Relaxed structures from a DFT study of interstitial H near the interface of Al2O3 on Al0.25Ga0.75N(0001)

They can include metastable forms and reference structures, such as a clean host or a free molecule. Learned potentials proposed many of the starting structures, and made any amorphous part.

A periodic cell (Al142Ga112H9N150O158, net moment 1 μB), relaxed in HSE06:
571
Lattice="11.037 11.47 0 -11.92 11.47 0 -0.3357 -0.4538 23.5157" pbc="T T T"
N -8.433 12.357 0.02
N 3.042 12.359 0.021
N -6.349 14.651 0.047
N 2.525 3.999 0.122
N -0.534 4.797 0.123
N -3.646 5.501 0.075
N 0.795 10.093 0.069
N 5.126 14.655 0.05
N 2.08 15.471 0.126
N -0.975 16.264 0.126
N -4.083 16.966 0.075
N 0.353 21.56 0.064
N 0.35 1.685 0.207
N 4.705 6.29 0.212
N -4.567 8.598 0.19
N 6.911 8.593 0.201
N -0.091 13.154 0.208
N -3.202 13.87 0.159
N 8.27 13.879 0.172
N 4.26 17.764 0.205
N 1.729 7.083 0.286
N -1.446 7.847 0.331
N -7.541 9.331 0.252
N 3.94 9.332 0.259
N -2.37 10.924 0.333
N 9.106 10.927 0.332
N -5.391 11.636 0.324
N 6.085 11.638 0.329
N 1.285 18.553 0.287
N -1.89 19.318 0.337
Al -6.753 12.931 0.731
Al 4.724 12.933 0.732
Ga -9.743 13.649 0.726
Ga 1.735 13.651 0.73
Ga -4.579 15.189 0.691
Ga 6.895 15.197 0.698
Ga -1.009 3.009 0.759
Ga 1.217 5.255 0.808
Ga -1.916 6.003 0.812
Ga -4.95 6.769 0.782
Ga -8.92 10.626 0.759
Ga 2.559 10.627 0.762
Ga -0.528 11.341 0.813
Ga -1.451 14.476 0.759
Ga -7.606 15.934 0.771
Ga 3.871 15.939 0.771
Ga 0.774 16.727 0.811
Ga -2.356 17.472 0.814
Ga -5.388 18.234 0.787
Al 3.037 19.047 0.849
Ga -0.972 22.811 0.807
Al 3.481 7.575 0.851
Ga 0.349 8.354 0.856
Ga -2.821 9.096 0.902
Ga 8.657 9.1 0.905
Al -5.824 9.839 0.862
Al 5.656 9.839 0.868
Al -3.644 12.19 0.885
Al 7.834 12.194 0.888
Ga -0.094 19.825 0.856
N -0.97 2.972 2.711
N 4.308 4.491 2.731
N -4.966 6.801 2.739
N 6.514 6.799 2.742
N 3.391 7.561 2.738
N -5.828 9.892 2.749
N -8.936 10.67 2.722
N 2.543 10.67 2.724
N -6.757 12.865 2.676
N 4.72 12.867 2.678
N -9.774 13.64 2.702
N 1.704 13.641 2.705
N -1.413 14.44 2.712
N -4.53 15.197 2.691
N 6.946 15.201 2.696
N 3.864 15.964 2.732
N 2.949 19.032 2.736
N 1.232 5.303 2.761
N -1.875 6.015 2.767
N 0.385 8.308 2.797
N -2.763 9.091 2.818
N 8.716 9.093 2.821
N 5.651 9.893 2.753
N -0.538 11.372 2.755
N 10.941 11.372 2.751
N -3.687 12.154 2.764
N 7.792 12.156 2.766
N 0.79 16.773 2.763
N -2.316 17.484 2.768
N -0.056 19.779 2.797
Ga 2.542 3.976 3.346
Ga -7.62 9.368 3.348
Ga 3.859 9.367 3.348
Al -5.426 11.654 3.339
Al 6.053 11.655 3.339
Al -8.485 12.402 3.336
Al 2.993 12.402 3.338
Ga -6.289 14.664 3.322
Ga 5.188 14.667 3.323
Ga 2.1 15.447 3.348
Ga 0.358 1.699 3.354
Ga -0.536 4.749 3.382
Ga -3.656 5.507 3.36
Ga 4.745 6.284 3.354
Al 1.675 7.045 3.376
Ga -1.418 7.808 3.384
Ga -4.535 8.581 3.406
Ga 6.945 8.579 3.406
Ga 0.801 10.116 3.399
Ga -2.323 10.89 3.394
Ga 9.157 10.892 3.393
Ga -0.084 13.168 3.357
Ga -3.194 13.946 3.356
Ga 8.285 13.949 3.354
Ga -0.978 16.217 3.383
Ga -4.097 16.973 3.36
Ga 4.303 17.756 3.354
Al 1.233 18.516 3.376
Ga -1.859 19.278 3.383
Ga 0.36 21.588 3.397
N -5.404 11.648 5.241
N 6.076 11.649 5.24
N 0.31 1.723 5.313
N -2.699 2.478 5.314
N 2.541 3.976 5.299
N -0.555 4.708 5.342
N -3.672 5.545 5.314
N -6.689 6.314 5.313
N 4.79 6.313 5.312
N 1.661 7.035 5.275
N -1.448 7.838 5.335
N -7.644 9.386 5.299
N 3.835 9.386 5.299
N -10.656 10.127 5.343
N 0.82 10.126 5.344
N -2.311 10.838 5.347
N 9.17 10.84 5.346
N -8.519 12.367 5.255
N 2.958 12.367 5.257
N -0.133 13.191 5.316
N -3.142 13.945 5.315
N -6.279 14.684 5.281
N 5.199 14.685 5.282
N 2.098 15.446 5.301
N -0.997 16.175 5.343
N -4.113 17.013 5.313
N 1.22 18.504 5.275
N -1.888 19.308 5.334
N -4.495 8.562 5.357
N 6.984 8.561 5.357
Ga 2.094 2.192 5.944
Al -0.977 2.959 5.945
Ga -4.067 3.734 5.916
Ga 4.317 4.505 5.891
Ga 1.22 5.253 5.949
Ga -1.878 6.026 5.921
Al -4.953 6.806 5.91
Al 6.526 6.805 5.909
Ga -8.054 7.582 5.916
Ga 3.425 7.58 5.914
Ga 0.344 8.326 5.935
Al -2.749 9.085 5.931
Al 8.732 9.086 5.927
Ga -5.851 9.868 5.912
Ga 5.628 9.868 5.909
Al -8.931 10.632 5.922
Al 2.547 10.63 5.921
Ga -3.639 12.149 5.923
Ga 7.842 12.152 5.92
Ga -6.748 12.899 5.9
Ga 4.731 12.899 5.897
Ga 1.651 13.662 5.945
Al -1.421 14.427 5.947
Ga -4.509 15.203 5.918
Ga 3.874 15.976 5.891
Ga 0.777 16.723 5.949
Ga -2.32 17.496 5.919
Ga -0.097 19.797 5.934
Ga -0.091 -0.08 5.959
Ga -0.536 11.388 5.961
N 4.271 4.495 7.833
N -4.947 6.807 7.799
N 6.533 6.806 7.797
N -2.728 9.098 7.828
N 8.753 9.1 7.823
N -8.91 10.608 7.823
N 2.566 10.604 7.821
N 4.721 12.914 7.848
N 3.827 15.965 7.834
N -0.054 -0.048 7.916
N 2.06 2.228 7.923
N -0.978 2.906 7.857
N -4.04 3.701 7.869
N 1.252 5.226 7.926
N -1.861 6.012 7.863
N -8.048 7.621 7.87
N 3.433 7.62 7.867
N 0.348 8.314 7.884
N -5.895 9.875 7.86
N 5.585 9.876 7.856
N -0.501 11.418 7.919
N -3.638 12.174 7.882
N 7.844 12.178 7.879
N -6.76 12.917 7.852
N 1.616 13.696 7.925
N -1.424 14.373 7.859
N -4.483 15.171 7.871
N 0.807 16.694 7.927
N -2.303 17.481 7.859
N -0.091 19.784 7.883
Ga -6.721 6.298 8.413
Ga 4.759 6.297 8.414
Ga -4.52 8.618 8.439
Ga 6.961 8.619 8.431
Ga -6.292 14.706 8.441
Ga 5.188 14.704 8.433
Al 0.333 1.691 8.54
Al -2.727 2.45 8.456
Al 2.574 3.97 8.479
Ga -0.57 4.719 8.503
Ga -3.638 5.524 8.467
Ga 1.68 7.052 8.505
Ga -1.421 7.793 8.502
Al -7.623 9.378 8.466
Al 3.858 9.376 8.463
Ga -10.668 10.095 8.53
Ga 0.808 10.093 8.531
Ga -2.286 10.885 8.499
Ga 9.197 10.889 8.491
Ga -5.421 11.66 8.498
Ga 6.064 11.66 8.494
Ga -8.523 12.392 8.509
Ga 2.958 12.387 8.498
Al -0.114 13.157 8.538
Al -3.175 13.916 8.457
Al 2.129 15.44 8.477
Ga -1.017 16.189 8.502
Ga -4.078 16.994 8.466
Ga 1.236 18.52 8.507
Ga -1.862 19.263 8.496
N -2.696 2.472 10.34
N -6.709 6.274 10.335
N 4.773 6.277 10.335
N -3.149 13.933 10.341
N 2.658 3.981 10.39
N -3.667 5.538 10.417
N -1.416 7.76 10.449
N -4.542 8.697 10.375
N 6.941 8.701 10.365
N -7.625 9.412 10.363
N 3.859 9.411 10.359
N -2.264 10.882 10.446
N 9.222 10.889 10.435
N -6.309 14.742 10.379
N 5.168 14.736 10.37
N 2.209 15.448 10.394
N -4.105 17.01 10.416
N -1.856 19.229 10.44
N 0.311 1.686 10.492
N -0.6 4.702 10.475
N 1.697 7.027 10.479
N -10.624 10.044 10.493
N 0.852 10.041 10.496
N -5.46 11.672 10.457
N 6.03 11.671 10.454
N -8.547 12.362 10.48
N 2.937 12.352 10.467
N -0.137 13.15 10.494
N -1.052 16.167 10.472
N 1.252 18.488 10.484
Ga -4.068 3.715 10.912
Ga 1.238 5.199 10.89
Ga -4.508 15.19 10.918
Ga 0.783 16.662 10.895
Al -1.014 2.935 11.039
Al 4.388 4.561 10.989
Ga -4.975 6.866 10.96
Ga 6.507 6.871 10.955
Ga -7.983 7.596 10.964
Ga 3.499 7.596 10.968
Ga -2.732 9.105 10.997
Ga 8.754 9.112 10.979
Al -5.888 9.908 10.99
Al 5.597 9.907 10.985
Ga -6.789 12.982 11.023
Ga 4.696 12.974 11.01
Ga 1.655 13.685 11.034
Al -1.471 14.399 11.03
Al 3.947 16.024 10.977
Ga 2.092 2.23 11.064
Ga 0.342 8.253 11.14
Al -8.924 10.6 11.11
Al 2.557 10.594 11.1
Ga -3.643 12.152 11.06
Ga 7.849 12.157 11.052
Ga -0.101 19.728 11.135
Ga -1.938 6.012 11.17
Ga -11.973 11.289 11.175
Ga -0.5 11.278 11.179
Ga -2.382 17.49 11.175
H -3.632 12.161 12.599
H 7.885 12.183 12.592
O 1.163 4.986 12.721
O -4.887 7.344 12.729
O 6.604 7.365 12.716
O -6.153 9.915 12.731
O 5.324 9.915 12.724
O 6.907 14.834 12.746
O 4.307 16.212 12.746
O 0.658 16.426 12.731
O -7.592 7.483 12.766
O 3.883 7.484 12.771
O -2.413 8.95 12.818
O -7.15 13.492 12.844
O 4.33 13.465 12.832
O -4.554 14.873 12.758
O -7.18 16.228 12.759
O -2.836 20.443 12.794
O -1.058 2.978 12.867
O -8.887 10.784 12.904
O 2.588 10.774 12.894
O -1.513 14.434 12.859
O 1.906 2.43 12.992
O -2.475 6.113 13.004
O 0.239 7.864 13.04
O -0.243 10.712 12.986
O 1.474 13.852 12.973
O -2.914 17.609 13.013
O -0.198 19.348 13.023
O -0.67 22.213 12.976
Al -3.763 19.159 13.545
Al -3.327 7.642 13.556
Al 5.269 14.834 13.622
Al -6.202 14.859 13.63
Al 0.107 14.926 13.596
Al -2.706 2.857 13.746
Al 0.533 3.55 13.664
Al -6.158 8.31 13.698
Al 5.329 8.305 13.694
Al 4.008 6.049 13.794
Al 0.849 6.369 13.783
Al -7.319 10.748 13.845
Al 4.159 10.739 13.838
Al -3.152 14.361 13.793
Al 3.586 17.507 13.767
Al 0.405 17.851 13.772
Al -0.907 9.172 13.943
Al -1.336 20.686 13.937
Al -8.562 13.618 13.979
Al 2.928 13.58 13.967
Al -10.339 11.142 14.195
Al 1.145 11.115 14.179
O -0.357 5.371 14.602
O 2.425 6.163 14.649
O -3.197 12.765 14.619
O 8.265 12.766 14.624
O 1.996 17.591 14.608
O 6.958 8.581 14.748
O -0.802 16.993 14.68
Al -2.134 5.716 14.791
O -4.514 8.563 14.753
O -6.348 11.879 14.813
O 5.127 11.863 14.817
O 3.734 14.942 14.841
Al -2.585 17.256 14.806
O -6.383 6.775 14.924
O 5.124 6.78 14.908
O -7.235 9.314 14.874
O 4.239 9.306 14.865
O -7.714 14.964 14.86
O -2.439 3.966 15.046
O -1.881 7.607 14.984
O 9.456 10.23 15.049
O -8.784 12.136 14.981
O 2.691 12.109 14.974
O -2.4 19.138 14.997
O 0.459 0.81 15.066
O 0.748 9.618 15.118
O -2.001 10.184 15.104
O 0.017 12.231 15.074
O -5.138 14.4 15.07
O 6.268 14.384 15.087
O -2.788 15.469 15.095
O 0.264 21.111 15.115
Al -1.743 11.899 15.253
Al 9.741 11.929 15.258
O 0.293 14.775 15.34
O 0.852 3.358 15.4
Al -4.844 12.556 15.43
Al 6.628 12.55 15.436
O -3.951 5.86 15.527
O -4.376 17.323 15.562
Al -3.468 9.541 15.835
Al 8.034 9.541 15.831
Al -4.966 7.243 16.01
Al 6.519 7.254 16.012
Al -3.951 4.144 16.18
Al -4.395 15.624 16.21
Al -0.68 16.084 16.243
Al -0.112 4.746 16.328
Al 2.369 6.339 16.421
O -4.188 11.018 16.403
O 7.299 11.012 16.413
Al -7.384 12.217 16.355
Al 4.099 12.197 16.356
Al 2.075 17.76 16.363
Al 0.561 1.934 16.561
Al -7.474 9.022 16.564
Al 4.028 9.02 16.553
Al 0.094 13.358 16.559
Al -7.552 15.315 16.603
Al 3.981 15.268 16.583
O 2.516 8.092 16.731
O 2.097 19.492 16.726
O -1.155 1.293 16.781
O -1.724 5.701 16.818
Al 0.989 9.094 16.773
O -1.617 12.718 16.786
Al 0.393 20.448 16.758
O 0.755 6.137 16.876
Al -1.834 7.477 16.909
O -2.106 17.228 16.86
O 0.495 17.244 16.939
O -3.49 8.177 16.977
O 7.928 8.176 16.991
O -5.746 12.817 17.024
O 5.727 12.798 17.031
H 0.017 18.145 16.951
Al -2.306 19.023 16.956
O -8.096 13.72 17.14
O 3.388 13.698 17.132
O 5.292 7.933 17.224
O -6.164 7.951 17.222
O -5.973 15.868 17.243
O 5.532 15.863 17.24
O 3.282 5.103 17.29
O -0.674 8.779 17.303
O 3.956 10.647 17.301
O -7.514 10.66 17.302
O 2.928 16.538 17.276
O -1.36 20.505 17.322
O -0.671 14.838 17.542
O -0.191 3.418 17.555
O -2.965 3.715 17.665
O -3.392 15.198 17.672
Al -4.747 11.76 17.926
Al 6.741 11.755 17.932
Al -1.856 2.394 17.953
O -10.407 12.798 18.008
O 1.069 12.784 17.989
Al -2.301 13.846 17.958
O -9.969 9.771 18.316
O 1.563 9.798 18.362
Al -2.395 5.251 18.562
Al -2.826 16.742 18.576
O -3.432 12.582 18.657
O 8.048 12.597 18.654
Al -8.673 13.692 18.811
Al 2.817 13.702 18.805
O -1.756 7.122 18.866
Al -6.421 7.594 18.943
Al 5.063 7.588 18.948
O -2.206 18.607 18.894
Al -1.202 9.209 18.979
Al -1.68 20.752 19.046
O -5.57 10.716 19.088
O 5.887 10.731 19.095
Al -10.401 11.363 19.086
Al 1.078 11.379 19.103
Al -6.031 16.017 19.066
Al 5.446 16.022 19.057
O 2.104 3.593 19.221
Al 2.929 5.218 19.25
O -2.797 10.023 19.221
Al -7.386 10.572 19.214
Al 4.073 10.571 19.215
O -0.635 10.923 19.19
O 1.655 15.062 19.193
Al 2.485 16.685 19.242
Al 0.276 3.378 19.341
O 4.65 5.923 19.307
O -7.749 8.744 19.251
O 3.736 8.733 19.274
O 8.649 10.079 19.306
Al -0.171 14.844 19.331
O 4.202 17.4 19.308
O -1.084 22.44 19.28
O 1.684 6.562 19.366
O 1.225 18.032 19.353
O -0.937 2.095 19.494
O -0.835 4.854 19.498
Al 1.94 8.365 19.532
O -8.525 11.982 19.466
O 2.945 11.995 19.473
O -1.362 13.533 19.492
O -7.141 14.666 19.533
O 4.332 14.673 19.527
O -1.266 16.328 19.494
Al 1.483 19.843 19.493
O -3.951 5.123 19.58
Al -2.075 11.863 19.573
Al 9.387 11.905 19.607
O -4.39 16.594 19.582
Al -0.187 6.578 19.699
Al -4.373 9.611 19.732
Al -0.641 18.066 19.733
O -5 8.025 19.813
O 6.476 8.037 19.824
Al 7.07 9.636 19.766
O 0.114 8.429 19.96
O -0.342 19.916 19.97
O -10.314 11.106 21.024
O 1.136 11.122 21.023
O 0.541 3.54 21.224
O 3.043 5.035 21.179
O -7.488 10.527 21.194
O 3.971 10.531 21.195
O -5.214 13.478 21.228
O 6.258 13.485 21.233
O 0.101 15.007 21.218
O 2.595 16.504 21.17
O -9.436 8.575 21.329
O -2.639 11.998 21.297
O 8.827 12.025 21.326
O 2.038 8.586 21.352
O -8.521 13.666 21.428
O 2.953 13.674 21.431
Al -6.706 14.325 21.417
Al 4.768 14.332 21.42
O -6.135 16.15 21.424
O 5.339 16.154 21.423
O -2.556 3.776 21.489
Al -3.9 5.05 21.518
O -0.676 6.29 21.462
O -4.25 9.677 21.502
O 7.193 9.69 21.534
O -2.992 15.239 21.483
Al -4.339 16.516 21.522
O -1.128 17.757 21.477
O -3.475 6.847 21.611
O -6.667 7.559 21.601
O 4.808 7.556 21.61
O -1.464 9.197 21.628
Al 0.467 9.518 21.634
Al -8.736 11.838 21.55
Al 2.731 11.845 21.552
O -3.923 18.317 21.617
O -1.923 20.668 21.628
Al 0.035 20.986 21.627
Al -0.895 4.469 21.721
Al -1.335 15.932 21.727
Al 2.235 3.552 21.752
Al -4.868 7.996 21.759
Al 6.605 7.995 21.773
Al -3.598 13.51 21.779
Al 7.869 13.526 21.796
Al 1.789 15.026 21.759
Al 4.46 5.81 21.86
Al -7.822 8.92 21.897
Al 3.658 8.923 21.907
Al 4.014 17.285 21.851
Al -1.863 7.461 22.02
Al -2.739 10.395 22.03
Al 8.724 10.403 22.025
Al -2.315 18.935 22.028
H 0.005 1.212 22.703
H -0.433 12.677 22.705
H 1.363 6.653 22.783
H -5.7 11.161 22.816
H 5.781 11.16 22.821
H 0.92 18.124 22.783
